Relaxed point defects in La3SbO3 (C2/m)

Each is one defect in a periodic cell, named by the atoms that it adds and removes. Nearby atoms may have rearranged, and its site needn't be the most stable one. Unless it was free, the lattice is the bulk crystal's, which may come from another functional.

One O vacancy (La30O29Sb10, charge +2), loosely relaxed in r2SCAN:
69
Lattice="-5.9263 0 10.8684 -6.9465 10.3068 0.0073 -6.9465 -10.3068 0.0073" pbc="T T T"
O -4.787 -4.135 0.127
O -4.807 0.001 0.112
O -4.786 4.138 0.124
O -11.73 -2.043 0.18
O -11.73 2.053 0.177
La -2.4 0.002 1.041
La -9.32 -6.188 1.095
La -9.337 -2.076 1.135
La -9.338 2.074 1.135
La -9.316 6.192 1.093
La -6.05 -4.136 2.244
O -7.265 -2.066 2.219
La -6.046 0.005 2.235
O -7.266 2.076 2.22
La -6.041 4.141 2.245
O -7.267 -6.215 2.259
La -12.988 -2.037 2.299
O -14.265 0 2.266
La -12.991 2.04 2.292
O -7.267 6.218 2.262
Sb -3.588 -2.054 3.435
Sb -3.584 2.049 3.44
Sb -10.537 -4.139 3.475
Sb -10.551 -0.006 3.482
Sb -10.526 4.153 3.461
O -6.74 -4.125 4.468
O -6.729 0.003 4.458
O -6.739 4.129 4.468
O -13.643 -1.94 4.586
O -13.643 1.943 4.582
La -15.067 0.001 4.706
La -7.899 -6.194 4.844
La -7.896 -2.056 4.8
La -7.899 2.059 4.8
La -7.898 6.199 4.842
La -11.882 -6.238 6.046
La -11.733 -2.269 5.984
La -11.735 2.267 5.989
La -11.887 6.242 6.047
La -4.959 0.003 6.056
O -13.026 -4.15 6.401
O -6.132 -2.041 6.406
O -6.133 2.046 6.404
O -13.025 4.149 6.4
Sb -9.279 -4.152 7.403
Sb -16.152 -2.005 7.422
Sb -9.411 -0.001 7.37
Sb -16.163 1.996 7.426
Sb -9.256 4.16 7.403
La -13.775 -4.121 8.626
La -6.875 -2.065 8.614
O -12.566 -2.025 8.592
O -12.572 2.027 8.607
La -6.882 2.063 8.61
La -13.778 4.124 8.626
O -12.568 -6.208 8.671
O -5.636 0.001 8.678
O -12.563 6.207 8.673
La -13.817 0 8.758
La -10.501 -6.198 9.774
La -10.523 -2.068 9.759
La -17.49 0.004 9.804
La -10.522 2.069 9.759
La -10.497 6.205 9.778
O -8.128 -2.064 10.713
O -14.931 0 10.736
O -8.128 2.066 10.713
O -15.026 -4.113 10.754
O -15.028 4.113 10.755

One O vacancy (La30O29Sb10, charge +1, atomic moments summing to 0.4 μB), relaxed in r2SCAN:
69
Lattice="-5.9263 0 10.8684 -6.9465 10.3068 0.0073 -6.9465 -10.3068 0.0073" pbc="T T T"
O -4.784 -4.129 0.131
O -4.794 0.002 0.122
O -4.783 4.134 0.131
O -11.725 -2.053 0.159
O -11.724 2.058 0.159
La -9.324 -6.184 1.104
La -9.329 -2.07 1.118
La -2.388 0.001 1.082
La -9.329 2.071 1.117
La -9.324 6.186 1.104
O -7.264 -6.195 2.235
La -6.037 -4.129 2.249
O -7.263 -2.065 2.216
O -14.227 0.002 2.245
La -6.042 0.002 2.241
O -7.263 2.069 2.217
La -6.038 4.133 2.249
O -7.265 6.2 2.235
La -12.984 -2.05 2.274
La -12.985 2.054 2.274
Sb -3.581 -2.06 3.444
Sb -3.58 2.064 3.445
Sb -10.531 -4.123 3.459
Sb -10.55 0.003 3.475
Sb -10.531 4.127 3.459
O -6.742 -4.122 4.469
O -13.669 -2.008 4.524
O -6.74 0.002 4.461
O -13.669 2.01 4.523
O -6.741 4.125 4.468
La -7.912 -6.187 4.829
La -7.906 -2.059 4.813
La -14.957 0.001 4.764
La -7.907 2.063 4.813
La -7.913 6.189 4.829
La -11.888 -6.209 6.047
La -11.816 -2.181 6.012
La -4.953 0.001 6.041
La -11.817 2.183 6.011
La -11.888 6.212 6.047
O -13.053 -4.137 6.406
O -6.126 -2.052 6.405
O -6.126 2.055 6.404
O -13.053 4.138 6.406
Sb -9.285 -4.142 7.421
Sb -16.189 -2.03 7.432
Sb -9.356 0.002 7.398
Sb -16.188 2.031 7.43
Sb -9.284 4.142 7.421
La -13.782 -4.123 8.628
La -6.862 -2.06 8.616
O -12.563 -2.042 8.628
O -12.565 2.042 8.632
La -6.861 2.062 8.616
La -13.782 4.124 8.628
O -12.565 -6.197 8.676
La -13.788 0 8.704
O -5.626 0 8.676
O -12.565 6.199 8.676
La -10.498 -6.192 9.772
La -10.509 -2.065 9.767
La -17.465 0.002 9.786
La -10.509 2.068 9.767
La -10.499 6.196 9.773
O -8.111 -2.063 10.729
O -14.971 0 10.733
O -8.11 2.062 10.729
O -15.031 4.122 10.75
O -15.031 -4.122 10.75

One Sb vacancy (La30O30Sb9, charge +3), loosely relaxed in r2SCAN:
69
Lattice="-5.9263 0 10.8684 -6.9465 10.3068 0.0073 -6.9465 -10.3068 0.0073" pbc="T T T"
O -4.793 -4.121 0.142
O -4.73 0.003 0.135
O -4.788 4.128 0.142
O -11.683 -2.008 0.206
O -11.683 2.013 0.204
La -9.29 -2.137 0.979
La -9.287 2.137 0.981
La -9.374 -6.193 1.086
La -2.366 0.001 1.12
La -9.375 6.194 1.086
O -7.299 -6.145 2.191
La -6.063 -4.091 2.241
La -13.111 -2.149 2.191
O -7.291 -2.027 2.223
O -14.137 0.003 2.229
La -6.014 0 2.247
O -7.287 2.031 2.22
La -13.112 2.155 2.189
La -6.065 4.097 2.239
O -7.3 6.151 2.188
Sb -10.544 -3.848 3.459
Sb -3.573 -2.106 3.472
Sb -3.578 2.112 3.473
Sb -10.544 3.852 3.459
O -6.717 -4.139 4.472
O -13.641 -2.049 4.454
O -6.801 0.003 4.455
O -13.642 2.05 4.453
O -6.715 4.143 4.471
La -14.849 0 4.848
La -7.915 -6.176 4.853
La -7.851 -2.109 4.861
La -7.851 2.115 4.864
La -7.915 6.18 4.857
La -11.864 -6.182 6.071
La -11.948 -2.119 6.148
La -4.941 0.001 6.051
La -11.865 6.187 6.069
La -11.951 2.124 6.15
O -13.082 -4.145 6.426
O -6.098 -2.068 6.403
O -13.045 0.001 6.402
O -6.097 2.071 6.403
O -13.084 4.149 6.426
Sb -9.363 -0.003 7.221
Sb -9.287 -4.128 7.433
Sb -16.223 -2.057 7.448
Sb -16.221 2.062 7.445
Sb -9.289 4.132 7.44
La -13.794 -4.153 8.638
La -6.86 -2.05 8.611
La -13.798 0 8.629
O -5.628 0 8.634
La -6.86 2.052 8.612
La -13.796 4.156 8.641
O -12.56 -6.215 8.671
O -12.572 -2.067 8.68
O -12.573 2.068 8.683
O -12.56 6.216 8.669
La -10.526 -6.183 9.766
La -10.497 -2.055 9.763
La -17.454 0.002 9.751
La -10.498 2.059 9.762
La -10.524 6.186 9.763
O -15.018 -4.138 10.748
O -8.076 -2.044 10.755
O -15.078 0 10.817
O -8.075 2.044 10.756
O -15.016 4.138 10.751

One Sb vacancy (La30O30Sb9, charge -3), relaxed in r2SCAN:
69
Lattice="-5.9263 0 10.8684 -6.9465 10.3068 0.0073 -6.9465 -10.3068 0.0073" pbc="T T T"
O -11.806 -2.049 0.107
O -4.695 0.04 0.138
O -4.851 4.101 0.102
O -4.561 -4.138 0.202
O -11.639 1.988 0.198
La -9.232 -6.182 1.03
La -9.189 -2.088 1.001
La -2.397 -0.006 1.092
La -9.338 2.069 1.086
La -9.316 6.179 1.101
La -6.138 -4.108 2.149
La -12.974 -2.061 2.216
La -6.091 -0.077 2.207
O -14.168 0.037 2.192
O -7.255 2.022 2.201
La -13.097 2.188 2.164
La -5.989 4.101 2.243
O -7.201 6.18 2.203
O -7.451 -6.128 2.546
O -7.453 -2.039 2.549
Sb -10.538 -4.011 3.432
Sb -3.605 -2.098 3.435
Sb -3.59 2.053 3.429
Sb -10.556 4.012 3.458
O -13.686 -2.036 4.442
O -6.73 -4.116 4.504
O -6.746 0.025 4.473
O -13.673 2.054 4.458
O -6.75 4.121 4.457
La -7.945 -6.159 4.844
La -14.836 0.024 4.823
La -7.878 6.192 4.848
La -7.915 -2.086 4.86
La -7.875 2.074 4.853
La -11.86 -6.158 6.054
La -11.883 -2.09 6.06
La -4.962 0.02 6.054
La -11.935 2.084 6.069
La -11.92 6.189 6.06
O -13.079 -4.117 6.389
O -6.094 -2.046 6.427
O -13.056 0.022 6.386
O -6.115 2.059 6.405
O -13.063 4.119 6.437
Sb -9.325 0.032 7.328
Sb -16.201 -2.07 7.449
Sb -9.253 4.136 7.444
Sb -9.283 -4.125 7.469
Sb -16.217 2.033 7.456
O -12.393 -6.159 8.343
O -12.413 -2.077 8.341
La -6.898 -2.041 8.629
La -13.846 4.111 8.644
La -13.704 -4.123 8.738
La -13.737 -0.076 8.657
O -5.645 0.037 8.689
O -12.584 2.033 8.677
La -6.777 2.158 8.678
O -12.628 6.191 8.655
La -10.615 -6.182 9.847
La -10.625 -2.08 9.843
La -17.438 -0.011 9.795
La -10.484 2.059 9.76
La -10.533 6.181 9.78
O -15.279 -4.141 10.685
O -8.182 1.994 10.703
O -8.025 -2.055 10.776
O -15.105 0.031 10.764
O -14.98 4.094 10.79

One Sb vacancy (La30O30Sb9, charge +1), relaxed in r2SCAN:
69
Lattice="-5.9263 0 10.8684 -6.9465 10.3068 0.0073 -6.9465 -10.3068 0.0073" pbc="T T T"
O -4.785 -4.119 0.14
O -4.765 0.001 0.127
O -4.784 4.124 0.14
O -11.72 -2.053 0.155
O -11.723 2.06 0.151
La -9.344 -6.186 1.1
La -9.323 -2.074 1.076
La -2.379 0.001 1.109
La -9.321 2.076 1.075
La -9.341 6.186 1.1
O -7.269 -6.174 2.199
La -13.015 -2.08 2.231
O -7.279 -2.046 2.222
O -14.186 0.005 2.222
O -7.279 2.05 2.217
La -13.015 2.089 2.228
La -6.043 4.12 2.25
O -7.266 6.182 2.195
La -6.043 -4.115 2.25
La -6.035 0.002 2.251
Sb -3.586 2.089 3.449
Sb -10.53 -4.005 3.463
Sb -3.589 -2.086 3.453
Sb -10.531 4.011 3.465
O -6.736 -4.129 4.472
O -13.669 -2.052 4.465
O -6.761 0.002 4.465
O -13.665 2.056 4.463
O -6.738 4.132 4.472
La -7.915 -6.185 4.832
La -7.895 -2.081 4.842
La -14.857 0.003 4.832
La -7.896 2.083 4.842
La -7.917 6.19 4.833
La -11.89 -6.179 6.064
La -11.923 -2.088 6.088
La -4.954 0.002 6.052
La -11.918 2.092 6.086
La -11.888 6.184 6.065
O -13.084 -4.126 6.422
O -6.119 -2.066 6.401
O -13.059 0.003 6.401
O -6.121 2.07 6.402
O -13.079 4.129 6.42
Sb -9.322 0.002 7.328
Sb -9.284 -4.132 7.436
Sb -16.226 -2.064 7.434
Sb -16.227 2.065 7.435
Sb -9.284 4.133 7.438
La -13.798 -4.128 8.639
La -6.847 -2.059 8.618
La -13.79 0.001 8.624
La -6.846 2.059 8.621
La -13.798 4.129 8.637
O -12.567 -6.19 8.671
O -12.563 -2.065 8.662
O -5.624 0 8.656
O -12.562 2.066 8.663
O -12.567 6.191 8.67
La -10.51 -6.181 9.769
La -10.497 -2.061 9.762
La -17.448 0.003 9.784
La -10.498 2.062 9.764
La -10.51 6.185 9.77
O -8.087 -2.057 10.739
O -8.085 2.057 10.74
O -15.043 -4.116 10.757
O -15.045 -0.001 10.768
O -15.041 4.116 10.756

One Sb vacancy (La30O30Sb9, charge -1), relaxed in r2SCAN:
69
Lattice="-5.9263 0 10.8684 -6.9465 10.3068 0.0073 -6.9465 -10.3068 0.0073" pbc="T T T"
O -11.756 -2.058 0.12
O -4.653 0.064 0.143
O -4.828 4.107 0.13
O -4.669 -4.197 0.174
O -11.749 2.062 0.152
La -9.196 -2.076 1.01
La -9.367 -6.187 1.097
La -2.376 -0.006 1.099
La -9.345 2.066 1.086
La -9.34 6.186 1.105
O -7.281 -6.133 2.164
La -6.11 -4.032 2.186
La -12.969 -2.08 2.224
La -6.082 -0.066 2.204
O -14.158 0.005 2.22
O -7.291 2.012 2.204
La -13.042 2.113 2.215
La -6.064 4.1 2.239
O -7.24 6.18 2.202
O -7.463 -2.01 2.564
Sb -10.536 -4.043 3.444
Sb -3.611 -2.088 3.441
Sb -3.598 2.081 3.448
Sb -10.545 4.017 3.472
O -6.734 -4.144 4.473
O -13.682 -2.053 4.453
O -6.746 0.033 4.48
O -13.673 2.073 4.45
O -6.738 4.122 4.466
La -7.916 -6.164 4.828
La -14.84 0.004 4.837
La -7.889 2.074 4.847
La -7.896 6.189 4.848
La -7.921 -2.074 4.867
La -4.964 0.005 6.049
La -11.885 -6.161 6.063
La -11.879 -2.08 6.056
La -11.922 2.081 6.081
La -11.904 6.185 6.056
O -13.077 -4.145 6.414
O -6.1 -2.066 6.415
O -13.059 0.027 6.386
O -6.108 2.087 6.411
O -13.078 4.121 6.425
Sb -9.317 0.027 7.334
Sb -16.207 -2.063 7.449
Sb -16.213 2.05 7.44
Sb -9.271 4.145 7.439
Sb -9.281 -4.152 7.45
O -12.406 -2.058 8.331
La -6.906 -2.061 8.622
La -6.828 2.081 8.628
La -13.785 4.115 8.644
O -12.555 -6.158 8.703
La -13.74 -4.055 8.694
La -13.741 -0.064 8.665
O -5.648 0.001 8.657
O -12.555 2.036 8.681
O -12.595 6.19 8.662
La -10.484 -6.186 9.773
La -10.624 -2.064 9.833
La -17.454 -0.01 9.79
La -10.48 2.06 9.754
La -10.512 6.189 9.773
O -15.173 -4.195 10.715
O -8.046 2.065 10.742
O -8.057 -2.064 10.77
O -15.145 0.048 10.76
O -15.003 4.099 10.767

One Sb vacancy (La30O30Sb9, charge +2, atomic moments summing to 0.3 μB), relaxed in r2SCAN:
69
Lattice="-5.9263 0 10.8684 -6.9465 10.3068 0.0073 -6.9465 -10.3068 0.0073" pbc="T T T"
O -4.786 -4.121 0.14
O -4.748 0.002 0.127
O -4.785 4.127 0.14
O -11.699 -2.032 0.174
O -11.699 2.037 0.174
La -9.316 -2.095 1.042
La -9.315 2.097 1.042
La -9.356 -6.188 1.093
La -2.376 0.001 1.118
La -9.356 6.189 1.094
O -7.279 -6.17 2.19
La -6.057 -4.107 2.243
La -13.054 -2.109 2.216
O -7.285 -2.035 2.228
O -14.171 0.003 2.232
La -6.022 0.002 2.248
O -7.283 2.041 2.226
La -13.053 2.114 2.217
La -6.056 4.112 2.243
O -7.279 6.175 2.189
Sb -10.539 -3.959 3.463
Sb -3.582 -2.105 3.454
Sb -3.581 2.107 3.453
Sb -10.538 3.963 3.463
O -6.729 -4.136 4.47
O -13.653 -2.048 4.461
O -6.784 0.002 4.457
O -13.652 2.051 4.461
O -6.727 4.14 4.47
La -7.917 -6.183 4.841
La -7.874 -2.096 4.845
La -14.857 0.002 4.845
La -7.873 2.101 4.845
La -7.917 6.186 4.842
La -4.953 0.002 6.05
La -11.878 -6.18 6.065
La -11.933 -2.106 6.115
La -11.932 2.109 6.116
La -11.88 6.186 6.067
O -13.083 -4.133 6.425
O -6.115 -2.067 6.4
O -13.048 0.002 6.398
O -6.113 2.072 6.4
O -13.083 4.136 6.425
Sb -9.346 0.002 7.281
Sb -9.284 -4.131 7.446
Sb -16.219 -2.067 7.439
Sb -16.219 2.07 7.436
Sb -9.284 4.134 7.446
La -13.798 -4.139 8.643
La -6.852 -2.057 8.615
La -13.791 0 8.626
O -5.628 0.001 8.642
La -6.852 2.059 8.615
La -13.799 4.14 8.643
O -12.564 -6.2 8.675
O -12.564 -2.067 8.664
O -12.565 2.068 8.665
O -12.564 6.201 8.674
La -10.518 -6.184 9.767
La -10.498 -2.059 9.762
La -17.45 0.002 9.759
La -10.498 2.062 9.762
La -10.517 6.187 9.766
O -8.087 -2.048 10.744
O -8.085 2.048 10.744
O -15.025 -4.117 10.764
O -15.056 0 10.777
O -15.024 4.118 10.763

One Sb vacancy (La30O30Sb9, charge -2, atomic moments summing to 0.4 μB), relaxed in r2SCAN:
69
Lattice="-5.9263 0 10.8684 -6.9465 10.3068 0.0073 -6.9465 -10.3068 0.0073" pbc="T T T"
O -11.757 -2.049 0.143
O -4.753 0.013 0.144
O -4.838 4.104 0.119
O -4.569 -4.115 0.21
O -11.598 1.982 0.214
La -9.213 -6.186 1.008
La -9.237 -2.103 1.012
La -2.399 -0.007 1.087
La -9.311 2.077 1.075
La -9.306 6.175 1.096
La -6.102 -4.128 2.182
La -12.99 -2.065 2.225
O -14.176 0.028 2.185
La -6.067 -0.037 2.245
O -7.247 2.04 2.226
La -13.077 2.158 2.167
O -7.206 6.181 2.21
La -5.986 4.113 2.257
O -7.414 -6.142 2.522
O -7.391 -2.04 2.454
Sb -10.532 -4.004 3.433
Sb -3.585 -2.088 3.446
Sb -3.581 2.061 3.425
Sb -10.544 4.012 3.451
O -6.72 -4.111 4.49
O -13.679 -2.036 4.451
O -6.749 0.022 4.477
O -13.669 2.043 4.458
O -6.746 4.129 4.469
La -7.939 -6.168 4.826
La -7.904 -2.086 4.835
La -14.849 0.02 4.82
La -7.892 6.192 4.844
La -7.878 2.084 4.86
La -11.861 -6.163 6.066
La -11.9 -2.087 6.082
La -4.954 0.016 6.06
La -11.932 2.093 6.069
La -11.905 6.188 6.057
O -13.088 -4.109 6.402
O -6.102 -2.049 6.414
O -13.062 0.021 6.387
O -6.115 2.052 6.409
O -13.066 4.125 6.425
Sb -9.321 0.013 7.338
Sb -16.216 -2.06 7.443
Sb -9.269 4.131 7.439
Sb -9.295 -4.121 7.465
Sb -16.226 2.042 7.466
O -12.431 -6.17 8.362
O -12.471 -2.069 8.433
La -6.882 -2.041 8.618
La -13.766 -0.035 8.627
La -13.846 4.125 8.633
O -12.625 6.196 8.65
La -13.736 -4.142 8.708
O -5.634 0.027 8.692
O -12.597 2.05 8.66
La -6.794 2.129 8.677
La -10.583 -2.081 9.825
La -17.436 -0.01 9.8
La -10.508 2.059 9.768
La -10.542 6.171 9.782
La -10.636 -6.181 9.863
O -15.272 -4.123 10.673
O -8.059 -2.051 10.746
O -8.227 1.985 10.682
O -15.05 0.009 10.765
O -14.987 4.102 10.775

One La vacancy (La29O30Sb10, charge -3), relaxed in r2SCAN:
69
Lattice="-5.9263 0 10.8684 -6.9465 10.3068 0.0073 -6.9465 -10.3068 0.0073" pbc="T T T"
O -4.793 -4.112 0.126
O -4.767 0 0.12
O -4.795 4.11 0.127
O -8.289 -0.003 0.225
O -11.656 -2.413 0.381
O -11.654 2.414 0.381
La -9.379 -2.023 1.004
La -9.378 2.021 1.004
La -9.338 -6.189 1.098
La -9.336 6.184 1.1
La -2.435 -0.002 1.154
La -6.296 -0.002 2.079
O -7.294 -6.198 2.22
La -6.064 -4.147 2.236
La -12.983 -2.049 2.237
La -12.983 2.049 2.236
La -6.064 4.145 2.237
O -7.292 6.197 2.22
O -7.333 -2.148 2.262
O -14.259 0.001 2.257
O -7.333 2.146 2.262
Sb -3.638 -2.068 3.431
Sb -10.548 0.003 3.424
Sb -3.634 2.066 3.427
Sb -10.516 -4.149 3.489
Sb -10.516 4.144 3.495
O -6.773 -0.002 4.405
O -6.742 -4.151 4.456
O -13.698 -2.059 4.489
O -13.697 2.057 4.489
O -6.744 4.148 4.457
La -7.932 -6.194 4.837
La -7.916 -2.074 4.784
La -7.915 2.07 4.783
La -7.931 6.193 4.836
La -14.877 -0.001 4.853
La -11.887 -6.191 6.038
La -11.887 6.188 6.039
La -11.912 -2.055 6.062
La -4.969 -0.001 6.109
La -11.913 2.051 6.063
O -13.059 -4.13 6.406
O -6.135 -2.094 6.366
O -13.079 -0.002 6.437
O -6.135 2.091 6.366
O -13.058 4.127 6.405
Sb -9.262 -4.092 7.442
Sb -16.201 -2.076 7.433
Sb -9.327 0.006 7.412
Sb -16.205 2.074 7.434
Sb -9.258 4.081 7.436
O -5.811 -0.002 8.375
O -12.555 -6.188 8.648
La -13.79 -4.13 8.619
La -6.798 -2.015 8.615
La -6.798 2.01 8.615
La -13.79 4.124 8.618
O -12.556 6.182 8.648
O -12.562 -2.064 8.654
La -13.876 -0.003 8.664
O -12.562 2.058 8.653
La -10.497 -6.201 9.74
La -10.499 6.198 9.74
La -10.499 -2.053 9.758
La -10.5 2.052 9.759
O -14.972 -4.146 10.749
O -14.971 4.142 10.747
O -8.091 -2.049 10.752
O -8.092 2.043 10.752

One interstitial O atom (La30O31Sb10, charge -2), loosely relaxed in r2SCAN:
71
Lattice="-5.9263 0 10.8684 -6.9465 10.3068 0.0073 -6.9465 -10.3068 0.0073" pbc="T T T"
O -6.944 2.875 0.048
O -4.844 -4.082 0.192
O -11.693 -2.037 0.199
O -4.799 -0.009 0.241
O -11.766 2.069 0.164
O -4.511 4.252 0.276
La -9.049 2.14 1.009
La -2.367 0.044 1.135
La -9.354 6.216 1.149
La -9.254 -6.17 1.17
La -9.274 -2.038 1.167
La -6.085 4.009 2.164
O -7.246 6.146 2.178
O -7.168 -6.195 2.296
La -6.015 -4.13 2.338
La -12.973 -2.091 2.277
O -7.232 -2.065 2.287
O -14.179 -0.009 2.255
La -12.893 2.054 2.308
La -6.021 -0.01 2.378
O -7.33 1.95 2.606
Sb -10.508 -4.126 3.509
Sb -3.569 -2.06 3.517
Sb -10.515 0.001 3.481
Sb -3.554 2.064 3.505
Sb -10.479 4.096 3.482
O -13.679 -2.107 4.482
O -13.683 2.044 4.526
O -6.733 4.118 4.495
O -6.725 -4.141 4.562
O -6.724 -0.073 4.602
La -14.842 -0.028 4.844
La -7.9 6.138 4.842
La -7.883 -6.21 4.936
La -7.921 -2.094 4.937
La -7.931 2.031 4.9
La -11.903 -6.209 6.064
La -11.865 -2.098 6.059
La -11.86 2.03 6.099
La -4.949 -0.027 6.158
La -11.887 6.134 6.157
O -13.064 -4.141 6.436
O -13.064 -0.077 6.391
O -6.107 -2.108 6.512
O -6.103 2.046 6.469
O -13.058 4.117 6.503
Sb -9.285 -4.129 7.489
Sb -16.214 -2.058 7.472
Sb -9.287 -0.01 7.517
Sb -16.218 2.063 7.49
Sb -9.302 4.102 7.502
O -12.457 1.942 8.383
La -13.764 -0.016 8.614
O -12.619 -6.2 8.691
La -13.772 -4.133 8.661
O -12.553 -2.067 8.705
La -6.821 -2.089 8.714
O -5.601 -0.015 8.734
La -6.898 2.046 8.684
La -13.706 4.012 8.834
O -12.542 6.149 8.81
La -10.534 -6.168 9.821
La -10.51 -2.039 9.828
La -10.438 6.21 9.849
La -17.418 0.045 9.865
La -10.752 2.139 9.971
O -14.994 -0.012 10.746
O -15.287 4.261 10.723
O -14.949 -4.082 10.803
O -8.096 -2.038 10.794
O -7.985 2.064 10.847

One interstitial O atom (La30O31Sb10, charge -3, atomic moments summing to 0.5 μB), loosely relaxed in r2SCAN:
71
Lattice="-5.9263 0 10.8684 -6.9465 10.3068 0.0073 -6.9465 -10.3068 0.0073" pbc="T T T"
O -6.933 2.869 0.058
O -4.849 -4.077 0.187
O -11.7 -2.038 0.195
O -4.813 -0.047 0.216
O -11.797 2.069 0.163
O -4.519 4.286 0.267
La -9.051 2.134 1.001
La -2.387 0.056 1.141
La -9.268 -6.18 1.172
La -9.286 -2.045 1.177
La -9.359 6.224 1.157
O -14.179 -0.02 2.244
La -6.069 3.997 2.166
O -7.248 6.151 2.184
O -7.168 -6.185 2.282
La -6.017 -4.128 2.337
La -12.973 -2.088 2.281
O -7.234 -2.063 2.293
La -12.908 2.052 2.309
La -6.006 0.002 2.375
O -7.331 1.944 2.603
Sb -10.506 -4.127 3.511
Sb -3.561 -2.06 3.519
Sb -10.522 -0.001 3.481
Sb -3.577 2.063 3.513
Sb -10.488 4.099 3.489
O -13.689 -2.104 4.485
O -13.686 2.046 4.524
O -6.738 4.12 4.491
O -6.731 -4.142 4.563
O -6.728 -0.074 4.599
La -7.894 6.134 4.841
La -7.907 -6.217 4.946
La -7.915 -2.093 4.937
La -14.864 -0.015 4.853
La -7.929 2.031 4.892
La -11.881 -6.219 6.055
La -11.869 -2.094 6.059
La -4.926 -0.015 6.143
La -11.862 2.031 6.1
La -11.891 6.134 6.159
O -13.054 -4.142 6.434
O -13.059 -0.076 6.393
O -6.096 -2.104 6.51
O -6.104 2.046 6.469
O -13.05 4.119 6.504
Sb -9.286 -4.126 7.484
Sb -16.219 -2.057 7.468
Sb -9.28 -0.005 7.519
Sb -16.201 2.055 7.483
Sb -9.3 4.098 7.504
O -12.458 1.94 8.388
La -13.78 -0.002 8.615
O -12.621 -6.189 8.711
La -13.773 -4.132 8.658
O -12.554 -2.067 8.698
La -6.814 -2.09 8.713
La -6.883 2.047 8.686
O -5.606 -0.023 8.75
La -13.723 3.993 8.83
O -12.543 6.146 8.811
La -10.52 -6.176 9.82
La -10.501 -2.045 9.813
La -10.432 6.222 9.836
La -17.401 0.057 9.86
La -10.742 2.138 9.985
O -15.273 4.287 10.729
O -14.945 -4.081 10.805
O -8.088 -2.038 10.798
O -14.978 -0.051 10.77
O -7.966 2.063 10.843

One interstitial Sb atom (La30O30Sb11, charge +1), loosely relaxed in r2SCAN:
71
Lattice="-5.9263 0 10.8684 -6.9465 10.3068 0.0073 -6.9465 -10.3068 0.0073" pbc="T T T"
O -11.742 -2.049 0.132
O -4.75 -3.992 0.249
O -4.779 0.057 0.158
La -8.624 -6.106 0.325
O -11.687 1.977 0.265
O -8.542 4.139 0.311
La -9.325 -2.026 1.025
La -2.316 0.02 0.964
La -9.37 2.047 1.091
La -9.369 6.228 1.067
O -6.561 -6.156 1.254
La -6.411 4.167 1.922
O -7.293 -2.155 2.204
La -13.03 -1.991 2.2
La -6.187 -0.071 2.188
O -14.184 0.074 2.194
O -7.34 6.318 2.236
La -5.975 -4.115 2.334
O -7.319 1.994 2.252
La -12.923 2.085 2.349
Sb -10.227 -6.626 2.896
Sb -10.558 -3.876 3.43
Sb -3.594 -2.027 3.461
Sb -10.542 -0.053 3.463
Sb -10.492 4.18 3.501
Sb -3.613 0.961 3.696
O -6.73 4.129 4.308
O -6.796 -4.232 4.526
O -13.643 -2.051 4.468
O -6.848 -0.073 4.458
O -13.719 2.158 4.556
La -7.926 2.055 4.738
La -7.886 6.201 4.735
La -7.956 -2.106 4.824
La -14.753 -0.027 4.876
La -7.933 -6.179 5.251
La -11.895 -6.185 5.802
La -11.847 -2.029 6.063
La -5.085 -0.108 6.148
La -11.848 2.084 6.124
La -11.884 6.17 6.114
O -13.016 -4.166 6.31
O -6.11 2.108 6.294
O -6.205 -2.145 6.405
O -13.008 0.017 6.431
O -13.005 4.126 6.582
Sb -16.273 -1.999 7.371
Sb -9.301 -0.012 7.399
Sb -9.268 4.144 7.426
Sb -9.401 -4.216 7.642
Sb -16.325 2.176 7.655
La -13.853 -3.985 8.436
La -6.913 1.993 8.454
La -6.947 -2.114 8.615
O -12.584 -2.004 8.633
La -13.84 0.05 8.614
O -12.5 1.987 8.607
O -12.524 6.283 8.591
O -5.681 -0.044 8.669
La -13.541 4.132 8.923
O -12.98 -6.156 9.224
La -10.525 6.225 9.741
La -10.568 -2.019 9.801
La -17.512 0.016 9.791
La -10.517 2.1 9.793
La -10.867 -6.163 10.087
O -15.065 -3.939 10.547
O -11.5 4.169 10.489
O -8.09 1.997 10.561
O -8.094 -2.048 10.736
O -14.994 0.018 10.755

One interstitial Sb atom (La30O30Sb11, charge -1), relaxed in r2SCAN:
71
Lattice="-5.9263 0 10.8684 -6.9465 10.3068 0.0073 -6.9465 -10.3068 0.0073" pbc="T T T"
O -4.678 -4.125 0.128
O -4.808 0.01 0.132
O -11.756 2.052 0.141
O -7.829 -4.128 0.307
La -8.887 -6.23 0.952
La -8.885 -2.019 0.953
La -2.433 0.044 1.075
La -9.379 2.013 1.084
La -9.424 6.18 1.109
Sb -10.98 -4.126 1.711
La -13.258 -2.045 2.119
La -6.315 4.101 2.111
La -6.086 -4.126 2.159
O -7.352 1.968 2.249
O -14.299 0.088 2.255
La -5.935 0.068 2.307
La -12.881 1.986 2.315
O -7.451 6.182 2.339
O -7.146 -6.268 2.362
O -7.143 -1.984 2.361
Sb -10.571 -0.221 3.242
Sb -3.619 2.271 3.229
Sb -3.557 -2.032 3.505
Sb -10.505 4.087 3.514
Sb -10.172 -4.124 4.36
O -13.743 -2.076 4.441
O -6.796 4.132 4.434
O -6.639 -4.128 4.478
O -6.695 0.063 4.49
O -13.645 1.99 4.496
La -14.888 0.005 4.805
La -7.937 2.049 4.798
La -7.952 6.181 4.846
La -7.794 -6.234 4.878
La -7.791 -2.019 4.877
La -11.962 -6.205 6.063
La -11.961 -2.048 6.064
La -4.917 0.037 6.082
La -11.865 2.018 6.087
La -11.897 6.181 6.061
O -6.16 2.063 6.348
O -6.052 -2.007 6.45
O -13.109 -0.009 6.355
O -13.11 -4.126 6.451
O -13.001 4.062 6.456
Sb -9.321 0 7.385
Sb -16.266 2.058 7.388
Sb -9.259 -4.127 7.499
Sb -16.227 -2.125 7.616
Sb -9.281 4.183 7.608
O -12.693 6.181 8.444
O -5.572 0.123 8.511
O -12.52 1.934 8.517
La -13.854 -0.008 8.56
La -6.911 2.06 8.551
O -12.581 -6.231 8.666
La -13.703 -4.128 8.683
O -12.578 -2.023 8.667
La -6.737 -1.987 8.745
La -13.685 4.043 8.752
La -10.488 -6.203 9.738
La -10.485 -2.047 9.74
La -10.864 6.184 9.701
La -17.567 -0.048 9.817
La -10.619 2.109 9.807
O -11.872 4.033 10.47
O -11.871 8.333 10.47
O -14.99 0.033 10.683
O -8.047 2.023 10.675
O -8.193 -2.029 10.776
O -15.138 4.084 10.781
